Relaxed point defects in Ba7SrTi8O24 (I4mm)

Each is one defect in a periodic cell, named by the atoms that it adds and removes. Nearby atoms may have rearranged, and its site needn't be the most stable one. Unless it was free, the lattice is the bulk crystal's, which may come from another functional.

Ti in place of one O atom (Ba14O47Sr2Ti17, charge +4), loosely relaxed in r2SCAN:
80
Lattice="3.9641 -3.9641 8.1753 -3.9641 3.9641 8.1753 -7.9283 -7.9283 0" pbc="T T T"
O -3.963 -5.835 1.942
O -1.896 -0.056 1.911
O -5.988 -7.793 1.963
Ti -6.009 -5.931 2.029
Ti -1.949 -2.09 2.089
O -1.969 -2.04 3.933
O -1.963 1.838 3.946
Ba -7.851 -7.995 4.025
Ba -4.012 -7.58 4.009
O -5.967 -5.814 3.963
Ba -3.974 -0.17 4.045
Sr -3.986 -3.949 4.089
O -5.986 -7.79 6.006
Ti -6.002 -5.93 6.025
O -7.968 -5.82 6.006
O -3.965 -5.823 6.01
O -1.943 -3.951 5.985
O -5.946 -3.911 6.038
O -3.93 -2.021 5.994
O 0.077 -2.017 5.976
Ti -1.937 -2.092 6.125
Ti 2.021 -2.084 6.096
O -1.883 -0.05 6.054
Ti -1.943 1.745 6.121
O -3.877 1.904 6.062
Ti -1.996 -5.915 6.16
Ti -5.917 -2.03 6.155
O -5.851 -9.902 7.97
O -9.83 -5.923 8.007
O -1.984 -5.923 7.992
O -5.955 -1.958 7.995
O -1.934 -2.02 7.994
Ba -3.976 -7.902 8.052
O -6.007 -5.944 8.083
Ba 0.041 -4.008 8.119
Ba -7.944 -3.922 8.127
Ba -3.951 -3.946 8.066
Ba -3.933 -0.034 8.116
Ba -3.92 3.904 8.068
Ba 0.061 -0.065 8.153
Ti -5.854 -5.771 9.948
O -3.925 -1.963 10.049
O -4.017 -9.778 10.097
O -1.997 -7.876 10.056
O 0.03 -5.976 10.143
O -4.008 -5.926 10.133
O -1.962 -3.988 10.051
O -5.931 -3.868 10.109
Ti -2.06 -2.122 10.133
O 0.111 -2.025 10.071
O -5.892 0.019 10.083
O -1.862 0.015 10.117
Ti -1.931 -6.017 10.244
Ti 2.015 -2.227 10.243
Ti -5.988 -1.931 10.232
Ti -1.952 1.883 10.21
O -3.886 1.966 10.156
O -7.923 -5.694 10.285
O -6.304 -7.419 10.811
O -2.047 -2.125 12.024
Ti -7.461 -6.365 12.131
O -9.66 -6.015 12.107
O -1.96 -5.988 12.091
O -5.941 -1.877 12.076
Ba -4.017 -7.902 12.181
Ba -3.968 -3.949 12.193
Sr -0.121 -0.89 12.191
Ba -3.884 -0.054 12.202
O -6.304 -7.406 13.491
O -7.927 -5.677 13.961
O -1.834 -0.008 14.149
O -4.009 -5.921 14.172
O -1.967 -3.964 14.195
O -5.934 -3.875 14.168
O -3.919 -1.953 14.214
Ti -5.868 -5.782 14.377
Ti -2.03 -2.086 14.378
O -6.007 -5.958 16.202
O -1.953 -2.008 16.206
Ba -3.95 -3.945 16.325

Ti in place of one O atom (Ba14O47Sr2Ti17, charge +6), loosely relaxed in r2SCAN:
80
Lattice="3.9641 -3.9641 8.1753 -3.9641 3.9641 8.1753 -7.9283 -7.9283 0" pbc="T T T"
Ba -0.083 0.015 0.324
Ti -2.058 -2.009 2.15
Ti -5.908 -5.895 2.295
Ba -7.908 -7.946 4.028
O -1.989 -2 3.985
O -5.878 -5.899 4.08
Sr -3.922 -3.9 4.087
Ti -5.933 -9.859 5.863
O -5.841 -8.005 6.022
O -7.903 -5.916 6.013
O -3.936 -5.924 6.015
O -5.885 -3.968 6.022
O -1.992 -3.968 5.989
O 0.118 -2.055 6.001
O -3.937 -1.984 5.978
O -1.935 0.049 5.986
Ti -5.815 -5.826 6.124
Ti -2.022 -2.037 6.112
Ti -1.98 -5.878 6.156
Ti -5.902 -1.945 6.15
Ti -9.717 -6.077 6.267
O -3.925 2.056 6.466
O -9.97 -3.771 6.551
O -1.957 -1.962 7.942
Ba -7.851 -7.977 8
O -5.883 -5.929 8.047
O -1.951 -5.94 7.974
O -5.926 -1.952 7.975
O -5.87 -9.946 8.108
Ba -3.932 -7.91 8.104
O -9.816 -5.952 8.141
O 1.892 -5.905 8.087
Ba -0.013 -3.944 8.148
Ba -7.854 -3.915 8.161
Ba -3.916 -3.911 8.155
Ba -3.973 -0.021 8.182
Ti -5.973 -9.857 9.917
O -7.86 -5.858 10.047
Ti -5.878 -5.872 10.013
O -1.993 0.063 10.031
O -1.949 -7.954 10.098
O -5.925 -7.903 10.077
O -3.936 -5.939 10.102
O -9.891 -3.862 10.107
O -5.894 -3.947 10.125
O -1.944 -3.95 10.114
O -3.946 -1.959 10.129
O -7.944 -1.942 10.108
O 0.042 -1.912 10.055
Ti -2.021 2.008 10.074
O -3.925 -9.854 10.214
O 0.01 -5.949 10.186
Ti -2.001 -2.008 10.224
O -5.954 0.029 10.166
O -3.932 2.012 10.163
Ti -1.958 -5.952 10.288
O 1.969 -3.859 10.29
Ti -5.948 -1.937 10.291
Sr -8.015 -7.763 11.38
O -1.875 -1.921 12.043
O -5.926 -5.992 12.131
O -1.966 -5.972 12.116
O -9.829 -5.946 12.132
Ba -7.892 -3.958 12.144
O -5.965 -1.961 12.115
Ba -3.983 -7.918 12.178
Ba -3.897 -3.907 12.167
Ba 0.022 -3.865 12.222
Ba -3.913 0 12.182
O -6.459 -9.236 12.709
Ti -7.598 -8.212 13.886
Ti -5.846 -5.842 13.927
O -7.826 -6.192 14.118
O -1.634 -0.088 14.059
O -3.976 -5.952 14.227
O -1.942 -3.924 14.203
O -3.927 -1.94 14.187
O -5.963 -4.034 14.26
Ti -2.072 -2.026 14.428
Ba -3.946 -3.947 16.347

Ti in place of one O atom (Ba14O47Sr2Ti17, charge +5, atomic moments summing to 0.9 μB), loosely relaxed in r2SCAN:
80
Lattice="3.9641 -3.9641 8.1753 -3.9641 3.9641 8.1753 -7.9283 -7.9283 0" pbc="T T T"
Ba -0.04 -0.014 0.32
Ti -2.059 -2.006 2.15
Ti -5.901 -5.897 2.293
Ba -7.912 -7.941 4.038
O -1.994 -2.003 3.988
O -5.874 -5.89 4.078
Sr -3.921 -3.901 4.104
Ti -5.942 -9.85 5.877
O -5.861 -7.978 6.027
O -7.9 -5.915 6.034
O -3.937 -5.919 6.015
O -5.89 -3.964 6.025
O -1.992 -3.966 5.988
O -3.941 -1.985 5.98
O 0.094 -2.034 6.003
O -1.938 0.039 5.995
Ti -5.826 -5.834 6.126
Ti -2.014 -2.028 6.113
Ti -9.756 -6.048 6.192
Ti -1.963 -5.886 6.162
Ti -5.9 -1.942 6.154
O -3.989 2.007 6.369
O -9.935 -3.736 6.483
O -1.963 -1.966 7.95
Ba -7.874 -7.957 7.978
O -1.951 -5.933 7.985
O -5.925 -1.951 7.984
O -5.868 -9.941 8.107
Ba -3.925 -7.908 8.09
O -9.858 -5.92 8.147
O -5.88 -5.919 8.051
O 1.89 -5.931 8.11
Ba -7.867 -3.913 8.142
Ba -3.914 -3.911 8.143
Ba -0.004 -3.944 8.129
Ba -3.966 -0.01 8.168
Ti -5.953 -9.873 9.908
O -5.897 -7.911 10.048
O -7.853 -5.868 10.045
Ti -5.878 -5.866 10.017
O 0.051 -1.942 10.029
O -1.981 0.053 10.027
O -1.948 -7.954 10.094
O -3.93 -5.932 10.112
O -1.945 -3.953 10.116
O -9.873 -3.864 10.137
O -5.892 -3.949 10.126
O -3.947 -1.959 10.125
O -7.941 -1.943 10.104
Ti -2.003 1.984 10.058
O -3.913 -9.863 10.202
O 0.012 -5.952 10.188
Ti -2.003 -2.015 10.212
O -5.952 0.024 10.171
O -3.921 1.998 10.191
Ti -1.962 -5.953 10.29
O 1.979 -3.881 10.276
Ti -5.949 -1.93 10.288
Sr -7.938 -7.841 11.344
O -1.876 -1.907 12.026
O -5.941 -5.998 12.13
O -1.963 -5.973 12.117
O -5.967 -1.961 12.112
Ba -3.99 -7.929 12.188
O -9.812 -5.963 12.159
Ba -7.889 -3.963 12.158
Ba -3.896 -3.899 12.178
Ba 0.027 -3.85 12.233
Ba -3.905 -0.006 12.199
O -6.366 -9.328 12.683
Ti -7.698 -8.111 13.921
Ti -5.841 -5.85 13.935
O -7.85 -6.111 14.194
O -3.967 -5.93 14.217
O -1.96 -3.935 14.205
O -3.937 -1.955 14.194
O -1.741 -0.055 14.154
O -5.956 -4.018 14.263
Ti -2.039 -2.025 14.45
Ba -3.949 -3.949 16.344

Ti in place of one Ba atom (Ba13O48Sr2Ti17, charge +2), relaxed in r2SCAN:
80
Lattice="3.9641 -3.9641 8.1753 -3.9641 3.9641 8.1753 -7.9283 -7.9283 0" pbc="T T T"
Ti -5.978 -5.874 2.114
Ti -1.986 -1.969 2.079
O -5.958 -5.868 3.924
O -2.021 -2.014 3.924
Ba -7.928 -7.905 3.984
Sr -3.971 -3.96 3.991
Ti -7.93 -3.968 5.059
O -7.932 -5.719 5.82
O -6.179 -3.967 5.825
O -3.99 -5.859 5.942
O -3.991 -2.078 5.944
O -5.959 -7.902 5.967
O -1.985 -3.964 5.968
O -0.005 -1.984 5.974
O -1.975 0.031 5.965
Ti -5.856 -6.013 6.096
Ti -1.953 -5.901 6.108
Ti -1.949 -2.033 6.104
Ti 1.955 -2.028 6.109
Ti -5.851 -1.917 6.094
Ti -2.078 1.914 6.097
O -5.939 -9.908 7.932
O -1.992 -5.951 7.931
O -9.894 -5.92 7.927
O -5.968 -5.919 7.919
O -5.97 -2.016 7.925
O -1.992 -1.982 7.938
Ba -0.007 -0.002 8.127
Ba -3.962 -7.928 8.153
Ba -3.961 -3.961 8.16
Ba 0.001 -3.965 8.175
Ba -3.965 -0.005 8.163
Ba -7.929 -3.966 8.291
O -5.985 -7.931 10.047
O -1.955 -7.937 10.05
O -3.969 -9.916 10.065
O -7.943 -5.987 10.128
O -3.972 -5.956 10.068
O -0.016 -5.984 10.1
O -9.921 -3.977 10.137
O -5.953 -3.985 10.139
O -1.985 -3.972 10.113
O 1.973 -3.979 10.115
O -7.942 -1.967 10.128
O -3.979 -1.983 10.102
O -0.003 -1.961 10.103
O -5.975 -0.018 10.097
O -1.977 -0.008 10.095
O -3.983 1.961 10.102
Ti -5.901 -9.827 10.275
Ti -9.878 -5.952 10.27
Ti -5.886 -5.996 10.287
Ti -1.995 -6.004 10.276
Ti -5.957 -1.961 10.268
Ti -1.952 -1.976 10.256
O -5.945 -9.832 12.089
O -5.94 -6.031 12.098
O -1.977 -6.019 12.09
Ba 0.004 -3.962 12.149
O -5.977 -1.951 12.108
O -1.95 -1.956 12.099
O -1.958 1.945 12.11
Sr -7.909 -7.924 12.166
Ba -7.927 -3.964 12.166
Ba -3.957 -3.985 12.159
Ba -3.962 0 12.156
O -5.717 -7.931 14.004
O -3.964 -6.179 13.991
O -7.906 -6.038 14.117
O -5.936 -3.995 14.141
O -1.991 -4 14.142
O -3.961 -1.985 14.149
O 0.025 -1.891 14.118
O -1.981 -0.006 14.145
Ti -6.036 -5.881 14.273
Ti -2.014 -1.932 14.279
O -5.929 -5.976 16.094
O -1.977 -1.986 16.113
Ba -3.957 -3.967 16.302
Ba -0.003 -0.004 16.335

Ti in place of one Ba atom (Ba13O48Sr2Ti17, charge +1, atomic moments summing to 0.9 μB), loosely relaxed in r2SCAN:
80
Lattice="3.9641 -3.9641 8.1753 -3.9641 3.9641 8.1753 -7.9283 -7.9283 0" pbc="T T T"
Ti -5.974 -5.874 2.112
Ti -1.99 -1.971 2.077
O -5.938 -5.889 3.917
O -2.022 -2.017 3.923
Ba -7.923 -7.897 3.991
Sr -3.993 -3.963 4.02
Ti -7.929 -3.967 5.071
O -7.931 -5.79 5.849
O -6.092 -3.965 5.841
O -3.983 -5.879 5.946
O -3.985 -2.056 5.949
O -5.95 -7.909 5.968
O -1.996 -3.962 5.964
O -0.004 -1.986 5.971
O -1.978 0.023 5.97
Ti -5.875 -5.997 6.103
Ti -1.963 -5.911 6.107
Ti -1.961 -2.022 6.104
Ti 1.965 -2.019 6.108
Ti -5.875 -1.934 6.101
Ti -2.054 1.931 6.102
O -5.941 -9.911 7.936
O -9.904 -5.933 7.939
O -5.956 -5.93 7.93
O -1.991 -5.948 7.934
O -5.961 -2.003 7.938
O -1.99 -1.982 7.944
Ba -7.927 -7.927 8.119
Ba -3.963 -7.928 8.149
Ba -3.968 -0.004 8.148
Ba -7.928 -3.967 8.242
Ba -3.965 -3.961 8.15
Ba 0.002 -3.966 8.161
O -5.993 -7.933 10.047
O -1.949 -7.935 10.047
O -3.971 -9.929 10.056
O -7.944 -5.986 10.113
O -0.014 -5.98 10.095
O -3.971 -5.944 10.059
O -9.922 -3.982 10.123
O -5.956 -3.981 10.124
O -1.985 -3.969 10.108
O 1.971 -3.984 10.109
O -7.943 -1.969 10.112
O -3.981 -1.982 10.103
O -0.008 -1.966 10.096
O -5.975 -0.018 10.096
O -1.981 -0.01 10.092
O -3.983 1.957 10.103
Ti -5.895 -9.828 10.277
Ti -5.886 -5.994 10.284
Ti -1.998 -6.003 10.28
Ti -9.872 -5.947 10.262
Ti -5.959 -1.965 10.261
Ti -1.946 -1.973 10.253
O -5.966 -9.858 12.084
O -5.96 -6.004 12.091
O -1.96 -5.998 12.087
O -1.948 -1.952 12.098
O -5.98 -1.949 12.103
O -1.956 1.941 12.104
Sr -7.884 -7.922 12.194
Ba -7.927 -3.964 12.154
Ba -3.96 -3.992 12.166
Ba 0.003 -3.962 12.16
Ba -3.962 -0.002 12.164
O -5.803 -7.931 14.017
O -3.964 -6.107 14.02
O -7.911 -6.018 14.12
O -5.944 -3.987 14.144
O -1.988 -3.99 14.146
O -3.962 -1.982 14.146
O 0.019 -1.911 14.123
O -1.97 -0.005 14.141
Ti -6.016 -5.897 14.276
Ti -2.002 -1.944 14.28
O -5.94 -5.966 16.104
O -1.978 -1.985 16.119
Ba -3.959 -3.968 16.295
Ba 0.001 -0.004 16.325

Ti in place of one Sr atom (Ba14O48SrTi17, charge +2), relaxed in r2SCAN:
80
Lattice="3.9641 -3.9641 8.1753 -3.9641 3.9641 8.1753 -7.9283 -7.9283 0" pbc="T T T"
Ba -0.001 -0.001 0.121
Ti -5.936 -5.947 2.092
Ti -1.981 -1.985 2.086
O -5.912 -5.913 3.931
O -2.016 -2.018 3.929
Sr -3.96 -3.964 3.989
Ba 0.001 -0.003 3.981
O -5.907 -7.952 5.969
O -7.952 -5.909 5.967
O -3.962 -5.919 5.955
O -5.917 -3.962 5.958
O -2.009 -3.971 5.955
O -3.964 -2.013 5.953
O 0.026 -2.023 5.971
O -2.017 0.018 5.973
Ti -6.023 -9.829 6.105
Ti -9.826 -6.026 6.107
Ti -5.894 -5.902 6.107
Ti -2.03 -5.894 6.101
Ti -5.897 -2.036 6.102
Ti -2.028 -2.024 6.106
O -5.914 -9.933 7.922
O -9.933 -5.916 7.926
O -5.941 -5.941 7.93
O -1.98 -5.943 7.934
O -5.943 -1.98 7.935
O -1.987 -1.988 7.931
Ba -7.922 -7.926 8.135
Ba -3.952 -7.925 8.144
Ba -7.922 -3.956 8.142
Ba -0.001 -3.974 8.141
Ba -3.971 -0.004 8.142
Ba -3.961 -3.962 8.175
O -5.932 -7.929 10.039
O -7.929 -5.932 10.034
O 0.006 -1.995 10.018
O -1.992 0.007 10.024
O -3.965 -9.899 10.125
O -1.965 -7.926 10.098
O -3.961 -5.955 10.09
O -0.008 -5.971 10.097
O -9.899 -3.956 10.126
O -5.957 -3.959 10.094
O -1.969 -3.956 10.109
O 1.964 -3.976 10.124
O -7.933 -1.964 10.094
O -3.964 -1.969 10.106
O -5.973 -0.007 10.101
O -3.978 1.964 10.118
Ti -5.998 -9.847 10.272
Ti -9.842 -6.01 10.269
Ti -5.978 -5.983 10.255
Ti -1.969 -5.957 10.252
Ti -5.946 -1.973 10.252
Ti -1.923 -1.936 10.257
O -5.956 -5.959 12.072
O -1.957 -5.974 12.098
Ba -3.96 -3.963 12.141
O -5.976 -1.958 12.097
O -1.91 -1.914 12.081
O 1.927 -1.94 12.089
O -1.944 1.933 12.087
Ba -3.98 -7.927 12.159
Ba -7.922 -3.984 12.156
Ba 0.002 -3.952 12.158
Ba -3.947 -0.003 12.159
Ti -0.02 -0.028 13.253
O -6.186 -7.938 14.002
O -7.929 -6.188 13.993
O -0.006 -1.764 14.031
O -1.757 -0.008 14.03
O -3.988 -5.99 14.147
O -5.987 -3.995 14.148
O -1.948 -3.943 14.139
O -3.941 -1.951 14.136
Ti -5.866 -5.866 14.274
Ti -2.071 -2.075 14.288
O -5.975 -5.974 16.102
O -1.97 -1.969 16.112
Ba -3.968 -3.97 16.323

Ti in place of one Sr atom (Ba14O48SrTi17, charge +1, atomic moments summing to 0.9 μB), loosely relaxed in r2SCAN:
80
Lattice="3.9641 -3.9641 8.1753 -3.9641 3.9641 8.1753 -7.9283 -7.9283 0" pbc="T T T"
Ba 0 -0.001 0.071
Ti -5.938 -5.949 2.081
Ti -1.976 -1.982 2.081
O -5.911 -5.911 3.924
O -2.018 -2.019 3.924
Sr -3.96 -3.966 4.001
Ba 0.003 -0.001 3.972
O -5.921 -7.946 5.973
O -7.945 -5.923 5.972
O -3.96 -5.92 5.952
O -5.919 -3.962 5.955
O -2.008 -3.969 5.954
O -3.966 -2.012 5.952
O 0.018 -2.009 5.971
O -2.005 0.015 5.975
Ti -5.905 -5.91 6.106
Ti -2.017 -5.91 6.1
Ti -5.907 -2.022 6.1
Ti -2.018 -2.021 6.106
Ti 1.921 -1.921 6.109
Ti -1.917 1.918 6.111
O -5.938 -5.94 7.934
O -1.983 -5.946 7.939
O -5.945 -1.982 7.94
O -1.989 -1.989 7.934
O 1.998 -1.997 7.933
O -1.996 1.997 7.937
Ba -7.924 -7.929 8.136
Ba -3.957 -7.931 8.132
Ba -7.927 -3.96 8.13
Ba 0.004 -3.971 8.131
Ba -3.968 0 8.131
Ba -3.962 -3.965 8.164
O -5.928 -7.93 10.034
O -7.93 -5.928 10.029
O 0 -2.003 10.027
O -2.001 0.001 10.031
O -3.963 -9.899 10.108
O -1.965 -7.926 10.098
O -3.962 -5.956 10.091
O -0.007 -5.97 10.096
O -9.9 -3.954 10.11
O -5.959 -3.958 10.094
O -1.973 -3.968 10.096
O 1.966 -3.976 10.111
O -7.933 -1.962 10.095
O -3.975 -1.973 10.093
O -5.973 -0.003 10.099
O -3.979 1.965 10.106
Ti -1.97 -5.955 10.248
Ti -5.943 -1.977 10.246
Ti -5.995 -9.851 10.271
Ti -9.843 -6.009 10.267
Ti -5.982 -5.99 10.26
Ti -1.926 -1.94 10.26
O -5.959 -5.962 12.071
O -1.954 -5.975 12.095
O -5.977 -1.954 12.094
O -1.96 -1.962 12.072
O 1.954 -1.956 12.083
O -1.956 1.956 12.079
Ba -3.987 -7.931 12.167
Ba -7.927 -3.992 12.165
Ba -3.961 -3.964 12.151
Ba 0.005 -3.941 12.167
Ba -3.935 -0.001 12.165
Ti 0.001 -0.004 13.263
O -6.104 -7.928 14.04
O -7.925 -6.106 14.033
O -0.002 -1.827 14.04
O -1.824 -0.004 14.04
O -3.982 -5.975 14.147
O -5.973 -3.984 14.15
O -1.955 -3.947 14.149
O -3.945 -1.956 14.146
Ti -5.882 -5.884 14.285
Ti -2.043 -2.047 14.287
O -5.956 -5.955 16.119
O -1.975 -1.975 16.121
Ba -3.963 -3.966 16.313
